Relaxed surfaces of La2Ru5Ga2 (R-3m)

Miller indices refer to the conventional cell with roughly a = 5.5 Å, c = 36.9 Å. A slab's termination, or an adsorbate's site, needn't be the most stable one. Unless it was free, the lattice is the bulk crystal's, which may come from another functional.

A (0001) slab (16 Ga, 16 La and 40 Ru atoms), relaxed in r2SCAN with the first 46 atoms held:
72
Lattice="5.4975 0 0 0 9.5219 0 0 0 40.455" pbc="T T F"
La 2.749 1.587 12.119
La 0 6.348 12.119
Ru 0 1.587 14.024
Ru 1.374 3.967 14.024
Ru 4.123 3.967 14.024
Ru 2.749 6.348 14.024
Ru 1.374 8.728 14.024
Ru 4.123 8.728 14.024
La 2.749 1.587 15.928
La 0 6.348 15.928
Ga 0 0 16.049
Ga 2.749 4.761 16.049
Ga 0 3.174 16.084
Ga 2.749 7.935 16.084
Ru 0 1.571 18.079
Ru 1.388 3.976 18.079
Ru 4.109 3.976 18.079
Ru 2.749 6.332 18.079
Ru 1.36 8.736 18.079
Ru 4.137 8.736 18.079
La 2.749 1.587 19.525
La 0 6.348 19.525
Ru 0 3.174 20.228
Ru 2.749 7.935 20.228
La 0 0 20.93
La 2.749 4.761 20.93
Ru 2.749 0.016 22.376
Ru 1.388 2.372 22.376
Ru 4.109 2.372 22.376
Ru 0 4.777 22.376
Ru 1.36 7.133 22.376
Ru 4.137 7.133 22.376
Ga 2.749 1.587 24.406
Ga 0 3.174 24.371
Ga 0 6.348 24.406
Ga 2.749 7.935 24.371
La 0 0 24.527
La 2.749 4.761 24.527
Ru 2.749 0 26.431
Ru 1.374 2.38 26.431
Ru 4.123 2.38 26.431
Ru 0 4.761 26.431
Ru 1.374 7.141 26.431
Ru 4.123 7.141 26.431
La 0 0 28.336
La 2.749 4.761 28.336
Ru 0 9.459 8.199
La 2.749 1.623 8.343
La 0 5.935 8.588
Ru 0 1.667 9.862
Ru 1.467 8.633 9.884
Ru 4.03 8.633 9.884
Ru 1.455 3.816 10.005
Ru 4.042 3.816 10.005
Ru 2.749 6.302 10.039
Ga 0 9.513 11.86
Ga 0 3.175 12.007
Ga 2.749 4.758 12.008
Ga 2.749 7.924 12.015
Ga 2.749 1.59 28.447
Ga 0 3.173 28.448
Ga 2.749 7.946 28.44
Ga 0 6.357 28.595
Ru 2.749 0.045 30.416
Ru 1.455 2.532 30.45
Ru 4.042 2.532 30.45
Ru 0 4.681 30.592
Ru 1.468 7.237 30.571
Ru 4.03 7.237 30.571
La 0 0.413 31.867
La 2.749 4.723 32.111
Ru 0 6.411 32.256

A (0001) slab (8 Ga, 8 La and 20 Ru atoms, net moment 1.1 μB), relaxed in r2SCAN with the first 22 atoms held:
36
Lattice="5.4975 0 0 -2.7487 4.7609 0 0 0 39.7525" pbc="T T F"
La 2.749 1.587 12.119
Ru 0 1.587 14.024
Ru -1.374 3.967 14.024
Ru 1.374 3.967 14.024
La 2.749 1.587 15.928
Ga 0 0 16.049
Ga 0 3.174 16.084
Ru 0 1.571 18.079
Ru -1.388 3.976 18.079
Ru 1.388 3.976 18.079
La 2.749 1.587 19.525
Ru 0 3.174 20.228
La 0 0 20.93
Ru 2.749 0.016 22.376
Ru 1.388 2.372 22.376
Ru 4.109 2.372 22.376
Ga 2.749 1.587 24.406
Ga 0 3.174 24.371
La 0 0 24.527
Ru 2.749 0 26.431
Ru -1.374 2.38 26.431
Ru 1.374 2.38 26.431
Ru 0 0 8.207
La 2.749 1.587 8.365
Ru 0 1.668 9.942
Ru -1.304 3.927 9.942
Ru 1.304 3.927 9.942
Ga 0 0 11.909
Ga 0 3.174 12.039
La 0 0 28.322
Ga 2.749 1.587 28.479
Ga 0 3.174 28.476
Ru 2.749 0 30.477
Ru -1.375 2.38 30.477
Ru 1.375 2.38 30.477
La 0 0 31.907
